Relaxed structures from a DFT study of CH3CH2CH3 adsorbed on Hf/N-terminated HfN(100)

They can include metastable forms and reference structures, such as a clean host or a free molecule. Learned potentials proposed many of the starting structures, and made any amorphous part.

A slab (C3H8Hf40N40), relaxed in rev-vdW-DF2 with the first 40 atoms held:
91
Lattice="10.1277 0 0 0 10.1277 0 0 0 25" pbc="T T F"
N 0.01 0 6
Hf 5.074 0 6
N 3.048 1.013 6
Hf 8.112 1.013 6
Hf 1.023 2.026 6
N 6.087 2.026 6
Hf 4.061 3.038 6
N 9.125 3.038 6
N 2.035 4.051 6
Hf 7.099 4.051 6
Hf 0.01 5.064 6
N 5.074 5.064 6
Hf 3.048 6.077 6
N 8.112 6.077 6
N 1.023 7.089 6
Hf 6.087 7.089 6
N 4.061 8.102 6
Hf 9.125 8.102 6
Hf 2.035 9.115 6
N 7.099 9.115 6
Hf 0.01 0 8.265
N 5.074 0 8.265
Hf 3.048 1.013 8.265
N 8.112 1.013 8.265
N 1.023 2.026 8.265
Hf 6.087 2.026 8.265
N 4.061 3.038 8.265
Hf 9.125 3.038 8.265
Hf 2.035 4.051 8.265
N 7.099 4.051 8.265
N 0.01 5.064 8.265
Hf 5.074 5.064 8.265
N 3.048 6.077 8.265
Hf 8.112 6.077 8.265
Hf 1.023 7.089 8.265
N 6.087 7.089 8.265
Hf 4.061 8.102 8.265
N 9.125 8.102 8.265
N 2.035 9.115 8.265
Hf 7.099 9.115 8.265
Hf 5.076 0.001 10.526
Hf 8.115 1.012 10.528
Hf 1.026 2.029 10.534
Hf 4.058 3.046 10.537
N 2.034 4.05 10.542
Hf 7.095 4.054 10.535
Hf 0.014 5.061 10.535
N 5.075 5.065 10.542
Hf 3.05 6.069 10.537
Hf 6.084 7.086 10.534
Hf 9.121 8.103 10.528
Hf 2.033 9.114 10.526
N 0.011 0.001 10.558
N 3.051 1.014 10.555
N 6.086 2.026 10.555
N 9.123 3.039 10.557
N 8.114 6.076 10.557
N 1.023 7.089 10.555
N 4.058 8.101 10.555
N 7.098 9.114 10.558
Hf 0.009 0 12.717
Hf 3.048 1.007 12.711
Hf 6.089 2.019 12.711
Hf 9.125 3.037 12.714
Hf 2.038 4.053 12.718
Hf 5.07 5.062 12.718
Hf 8.112 6.078 12.714
Hf 1.02 7.096 12.711
Hf 4.061 8.108 12.711
Hf 7.099 9.115 12.717
N 8.112 1.013 12.849
N 4.064 3.033 12.839
N 3.045 6.082 12.84
N 9.125 8.102 12.849
N 2.035 9.116 12.847
N 5.074 10.126 12.847
N 1.022 2.024 12.853
N 7.101 4.049 12.853
N 0.008 5.066 12.853
N 6.086 7.09 12.853
H 2.57 3.277 15.171
H 5.092 4.123 15.18
H 1.993 5 15.185
H 4.513 5.845 15.193
C 2.326 4.149 15.811
C 4.756 4.964 15.819
H 1.469 3.855 16.434
H 5.612 5.247 16.449
C 3.541 4.547 16.65
H 3.822 3.704 17.302
H 3.261 5.377 17.32

A slab (C3H8Hf40N40), relaxed in rev-vdW-DF2 with the first 40 atoms held:
91
Lattice="10.1277 0 0 0 10.1277 0 0 0 25" pbc="T T F"
N 0.01 0 6
Hf 5.074 0 6
N 3.048 1.013 6
Hf 8.112 1.013 6
Hf 1.023 2.026 6
N 6.087 2.026 6
Hf 4.061 3.038 6
N 9.125 3.038 6
N 2.035 4.051 6
Hf 7.099 4.051 6
Hf 0.01 5.064 6
N 5.074 5.064 6
Hf 3.048 6.077 6
N 8.112 6.077 6
N 1.023 7.089 6
Hf 6.087 7.089 6
N 4.061 8.102 6
Hf 9.125 8.102 6
Hf 2.035 9.115 6
N 7.099 9.115 6
Hf 0.01 0 8.265
N 5.074 0 8.265
Hf 3.048 1.013 8.265
N 8.112 1.013 8.265
N 1.023 2.026 8.265
Hf 6.087 2.026 8.265
N 4.061 3.038 8.265
Hf 9.125 3.038 8.265
Hf 2.035 4.051 8.265
N 7.099 4.051 8.265
N 0.01 5.064 8.265
Hf 5.074 5.064 8.265
N 3.048 6.077 8.265
Hf 8.112 6.077 8.265
Hf 1.023 7.089 8.265
N 6.087 7.089 8.265
Hf 4.061 8.102 8.265
N 9.125 8.102 8.265
N 2.035 9.115 8.265
Hf 7.099 9.115 8.265
Hf 8.12 1.015 10.537
Hf 1.015 2.023 10.537
Hf 4.06 3.041 10.526
N 9.124 3.04 10.542
Hf 7.103 4.048 10.534
Hf 0.007 5.059 10.535
Hf 3.049 6.08 10.528
Hf 6.086 7.086 10.528
Hf 9.128 8.107 10.535
Hf 2.032 9.118 10.534
N 0.011 10.126 10.543
Hf 5.074 10.126 10.527
N 3.047 1.016 10.555
N 6.087 2.023 10.555
N 2.035 4.051 10.555
N 5.075 5.063 10.558
N 8.113 6.078 10.557
N 1.022 7.088 10.557
N 4.06 8.104 10.558
N 7.1 9.116 10.555
Hf 0.008 0.004 12.718
Hf 3.054 1.013 12.711
Hf 6.08 2.026 12.711
Hf 9.126 3.035 12.718
Hf 2.042 4.054 12.711
Hf 5.074 5.064 12.717
Hf 8.111 6.077 12.714
Hf 1.024 7.09 12.714
Hf 4.061 8.102 12.717
Hf 7.093 9.113 12.711
N 5.072 0 12.847
N 8.107 1.01 12.84
N 1.028 2.028 12.84
N 4.062 3.039 12.847
N 3.048 6.077 12.849
N 6.087 7.09 12.849
N 7.098 4.051 12.853
N 0.012 5.066 12.853
N 9.123 8.101 12.853
N 2.037 9.115 12.853
H 0.785 0.561 15.193
H 8.343 2.5 15.177
H 10.065 3.081 15.178
H 9.192 10.109 15.194
C 10.036 0.32 15.826
C 9.218 2.749 15.81
H 8.927 3.609 16.431
H 0.197 9.596 16.459
C 9.626 1.539 16.654
H 8.789 1.262 17.315
H 0.333 1.825 17.314

A slab (C3H8Hf40N40), relaxed in rev-vdW-DF2 with the first 40 atoms held:
91
Lattice="10.1277 0 0 0 10.1277 0 0 0 25" pbc="T T F"
N 0.01 0 6
Hf 5.074 0 6
N 3.048 1.013 6
Hf 8.112 1.013 6
Hf 1.023 2.026 6
N 6.087 2.026 6
Hf 4.061 3.038 6
N 9.125 3.038 6
N 2.035 4.051 6
Hf 7.099 4.051 6
Hf 0.01 5.064 6
N 5.074 5.064 6
Hf 3.048 6.077 6
N 8.112 6.077 6
N 1.023 7.089 6
Hf 6.087 7.089 6
N 4.061 8.102 6
Hf 9.125 8.102 6
Hf 2.035 9.115 6
N 7.099 9.115 6
Hf 0.01 0 8.265
N 5.074 0 8.265
Hf 3.048 1.013 8.265
N 8.112 1.013 8.265
N 1.023 2.026 8.265
Hf 6.087 2.026 8.265
N 4.061 3.038 8.265
Hf 9.125 3.038 8.265
Hf 2.035 4.051 8.265
N 7.099 4.051 8.265
N 0.01 5.064 8.265
Hf 5.074 5.064 8.265
N 3.048 6.077 8.265
Hf 8.112 6.077 8.265
Hf 1.023 7.089 8.265
N 6.087 7.089 8.265
Hf 4.061 8.102 8.265
N 9.125 8.102 8.265
N 2.035 9.115 8.265
Hf 7.099 9.115 8.265
Hf 8.112 1.013 10.529
Hf 1.024 2.027 10.529
Hf 4.062 3.036 10.529
Hf 7.103 4.058 10.535
Hf 0.004 5.067 10.537
Hf 3.048 6.077 10.53
N 8.112 6.077 10.54
Hf 6.093 7.086 10.537
Hf 9.121 8.095 10.535
Hf 2.034 9.117 10.529
Hf 5.072 10.126 10.529
N 3.048 1.013 10.556
N 6.088 2.027 10.557
N 9.125 3.037 10.552
N 2.034 4.053 10.556
N 5.073 5.063 10.552
N 1.023 7.09 10.552
N 4.062 8.1 10.556
N 7.099 9.116 10.552
N 0.008 10.126 10.557
Hf 0.012 0.002 12.715
Hf 3.048 1.013 12.716
Hf 6.085 2.023 12.715
Hf 9.126 3.034 12.709
Hf 2.036 4.05 12.714
Hf 5.069 5.064 12.709
Hf 8.112 6.077 12.725
Hf 1.028 7.089 12.709
Hf 4.061 8.104 12.714
Hf 7.098 9.119 12.709
N 8.112 1.013 12.849
N 4.06 3.039 12.849
N 7.097 4.045 12.846
N 9.127 8.107 12.846
N 2.036 9.114 12.849
N 5.074 0.001 12.851
N 1.022 2.025 12.851
N 0.013 5.063 12.854
N 3.048 6.077 12.851
N 6.084 7.09 12.854
H 7.701 5.261 15.057
H 8.517 6.882 15.065
C 8.107 6.069 15.705
H 10.048 5.09 15.889
H 6.166 7.046 15.887
C 9.25 5.489 16.535
C 6.96 6.643 16.534
H 8.891 4.67 17.178
H 6.516 5.867 17.177
H 9.692 6.258 17.186
H 7.316 7.456 17.185

A slab (C3H8Hf40N40), relaxed in rev-vdW-DF2 with the first 40 atoms held:
91
Lattice="10.1277 0 0 0 10.1277 0 0 0 25" pbc="T T F"
N 0.01 0 6
Hf 5.074 0 6
N 3.048 1.013 6
Hf 8.112 1.013 6
Hf 1.023 2.026 6
N 6.087 2.026 6
Hf 4.061 3.038 6
N 9.125 3.038 6
N 2.035 4.051 6
Hf 7.099 4.051 6
Hf 0.01 5.064 6
N 5.074 5.064 6
Hf 3.048 6.077 6
N 8.112 6.077 6
N 1.023 7.089 6
Hf 6.087 7.089 6
N 4.061 8.102 6
Hf 9.125 8.102 6
Hf 2.035 9.115 6
N 7.099 9.115 6
Hf 0.01 0 8.265
N 5.074 0 8.265
Hf 3.048 1.013 8.265
N 8.112 1.013 8.265
N 1.023 2.026 8.265
Hf 6.087 2.026 8.265
N 4.061 3.038 8.265
Hf 9.125 3.038 8.265
Hf 2.035 4.051 8.265
N 7.099 4.051 8.265
N 0.01 5.064 8.265
Hf 5.074 5.064 8.265
N 3.048 6.077 8.265
Hf 8.112 6.077 8.265
Hf 1.023 7.089 8.265
N 6.087 7.089 8.265
Hf 4.061 8.102 8.265
N 9.125 8.102 8.265
N 2.035 9.115 8.265
Hf 7.099 9.115 8.265
Hf 5.075 -0.001 10.531
Hf 8.114 1.018 10.534
Hf 1.02 2.029 10.535
N 6.085 2.025 10.547
Hf 4.061 3.038 10.532
N 9.126 3.038 10.541
Hf 7.103 4.048 10.534
Hf 0.008 5.06 10.536
Hf 3.046 6.078 10.53
Hf 6.085 7.089 10.529
Hf 9.125 8.103 10.529
Hf 2.038 9.116 10.529
N 0.011 0 10.554
N 3.048 1.014 10.557
N 2.037 4.052 10.554
N 5.075 5.063 10.554
N 8.111 6.077 10.552
N 1.022 7.089 10.557
N 4.061 8.103 10.556
N 7.101 9.117 10.557
Hf 3.049 1.012 12.716
Hf 6.087 2.027 12.708
Hf 9.126 3.038 12.716
Hf 2.037 4.052 12.713
Hf 5.072 5.066 12.71
Hf 8.113 6.082 12.707
Hf 1.023 7.091 12.716
Hf 4.061 8.103 12.716
Hf 7.098 9.114 12.715
Hf 0.011 10.124 12.711
N 8.112 1.012 12.847
N 7.096 4.053 12.842
N 9.125 8.102 12.85
N 2.036 9.115 12.849
N 5.074 0 12.852
N 1.024 2.025 12.856
N 4.062 3.04 12.854
N 0.01 5.067 12.854
N 3.049 6.077 12.851
N 6.087 7.09 12.852
H 8.826 3.774 15.101
H 6.741 2.262 15.299
H 9.201 2.019 15.385
C 8.734 2.924 15.811
H 6.594 4.727 15.814
C 7.271 2.694 16.174
C 6.561 3.969 16.616
H 9.333 3.217 16.687
H 5.506 3.782 16.861
H 7.2 1.922 16.958
H 7.045 4.405 17.503

A slab (C3H8Hf40N40), relaxed in rev-vdW-DF2 with the first 40 atoms held:
91
Lattice="10.1277 0 0 0 10.1277 0 0 0 25" pbc="T T F"
N 0.01 0 6
Hf 5.074 0 6
N 3.048 1.013 6
Hf 8.112 1.013 6
Hf 1.023 2.026 6
N 6.087 2.026 6
Hf 4.061 3.038 6
N 9.125 3.038 6
N 2.035 4.051 6
Hf 7.099 4.051 6
Hf 0.01 5.064 6
N 5.074 5.064 6
Hf 3.048 6.077 6
N 8.112 6.077 6
N 1.023 7.089 6
Hf 6.087 7.089 6
N 4.061 8.102 6
Hf 9.125 8.102 6
Hf 2.035 9.115 6
N 7.099 9.115 6
Hf 0.01 0 8.265
N 5.074 0 8.265
Hf 3.048 1.013 8.265
N 8.112 1.013 8.265
N 1.023 2.026 8.265
Hf 6.087 2.026 8.265
N 4.061 3.038 8.265
Hf 9.125 3.038 8.265
Hf 2.035 4.051 8.265
N 7.099 4.051 8.265
N 0.01 5.064 8.265
Hf 5.074 5.064 8.265
N 3.048 6.077 8.265
Hf 8.112 6.077 8.265
Hf 1.023 7.089 8.265
N 6.087 7.089 8.265
Hf 4.061 8.102 8.265
N 9.125 8.102 8.265
N 2.035 9.115 8.265
Hf 7.099 9.115 8.265
N 0.009 0.002 10.545
Hf 5.074 0.002 10.53
Hf 8.112 1.012 10.531
Hf 1.022 2.026 10.532
Hf 4.062 3.041 10.53
Hf 7.1 4.05 10.529
Hf 0.013 5.067 10.535
Hf 3.045 6.078 10.535
N 1.023 7.089 10.542
Hf 6.087 7.089 10.529
Hf 9.129 8.101 10.534
Hf 2.033 9.112 10.534
N 3.047 1.013 10.553
N 6.087 2.026 10.556
N 9.126 3.039 10.557
N 2.036 4.051 10.555
N 5.073 5.065 10.557
N 8.112 6.077 10.554
N 4.061 8.104 10.552
N 7.101 9.114 10.556
Hf 0.011 0 12.707
Hf 3.05 1.015 12.709
Hf 6.087 2.026 12.716
Hf 9.124 3.038 12.716
Hf 2.036 4.051 12.714
Hf 5.075 5.064 12.716
Hf 8.109 6.075 12.712
Hf 1.022 7.091 12.714
Hf 4.066 8.101 12.708
Hf 7.098 9.117 12.715
N 7.099 4.051 12.85
N 9.124 8.102 12.846
N 2.037 9.119 12.841
N 5.074 0 12.852
N 8.112 1.013 12.852
N 1.024 2.025 12.855
N 4.061 3.038 12.851
N 0.009 5.064 12.856
N 3.05 6.078 12.855
N 6.086 7.09 12.85
H 1.701 7.497 15.138
H 0.154 9.561 15.245
H 10.089 7.104 15.462
H 2.626 9.772 15.744
C 0.859 7.609 15.855
C 0.604 9.084 16.143
C 1.866 9.841 16.541
H 1.661 0.779 16.722
H 1.175 7.066 16.76
H 9.96 9.183 16.925
H 2.308 9.419 17.457
